Trigonal Ti3MoCu2 from first principles

This crystal was derived from Ti3MoAl2 (P-3m1; itself a constructed crystal) by replacing Al by Cu.

Structure relaxed by r2SCAN in our DFT code. Relaxed separately: PBEsol (our DFT code).

Computing times, on virtual CPUs of a shared AMD EPYC server
Method | k-points | One run
r2SCAN (our DFT code) | 9×9×7 | 48 s on 1 CPU
PBEsol (our DFT code) | 9×9×7 | 25 s on 1 CPU
SCAN+rVV10 (VASP) | 9×9×7 | not given
revTPSS (VASP) | 9×9×7 | not given
HSE06 (our DFT code) | 7×7×6 | 1.8 min on 4 CPUs
HISS (our DFT code) | 7×7×6 | 3.9 min on 4 CPUs
One run is the wall time to compute the 6-atom cell from scratch, at fixed geometry with those k-points, plus any analysis of its bands, orbitals and charges, which differs between methods.

The plasma energy is the unscreened one, from the bands' slopes on the Fermi surface, which was sampled on a fine grid of its own, and not on the k-mesh. It is not the plasmon's energy, which is shifted by transitions between bands. Among metals that have been measured, Drude fits to optical data mostly come within 10% of such values for simple and noble metals. They are up to about 40% lower for transition metals and their compounds, and lower still for strongly correlated ones. The mean over directions is a root mean square. The resistivity is only the part that phonons cause in a perfect, ordered crystal, by the Boltzmann equation with harmonic phonons and no thermal expansion. In tests, half of 74 compounds measured 1.1 to 2 times r2SCAN's value, or 1.2 to 2.1 times PBEsol's, in part from their defects. A quarter measured more, carbides often several times as much, and a few about a third less than was computed. With a mean free path under about 3 nm a real metal's resistivity begins to saturate. That is left out, and may be why PBEsol puts titanium's and vanadium's about 25% high. Vanadium's is 60% high in r2SCAN, which makes its coupling too strong. The mean over directions is the inverse of the mean conductivity, and is near a polycrystal's value.

data_Ti3MoCu2
_symmetry_space_group_name_H-M 'P-3m1'
_symmetry_Int_Tables_number 164
_cell_length_a 4.37
_cell_length_b 4.37
_cell_length_c 5.334
_cell_angle_alpha 90
_cell_angle_beta 90
_cell_angle_gamma 120
loop_
_atom_site_label
_atom_site_fract_x
_atom_site_fract_y
_atom_site_fract_z
Cu1 0.6667 0.3333 0.1665
Ti1 0 0 0
Ti2 0.3333 0.6667 0.3342
Mo1 0 0 0.5

At 0 K, r2SCAN finds no imaginary vibration in a supercell of 108 atoms.

Formation energy (eV/atom): r2SCAN gives −0.091, PBEsol gives −0.099
Volume per atom (Å³): r2SCAN gives 14.70, PBEsol gives 14.37
Resistivity from phonons at 300 K (mean over directions), in μΩ cm: r2SCAN gives 43.7, PBEsol gives 40.2
Drude plasma energy (mean over directions), in eV: r2SCAN gives 3.75, PBEsol gives 3.80

It has no band gap in r2SCAN, and the states at the Fermi level are mainly Ti d. It has none in HSE06 or HISS either.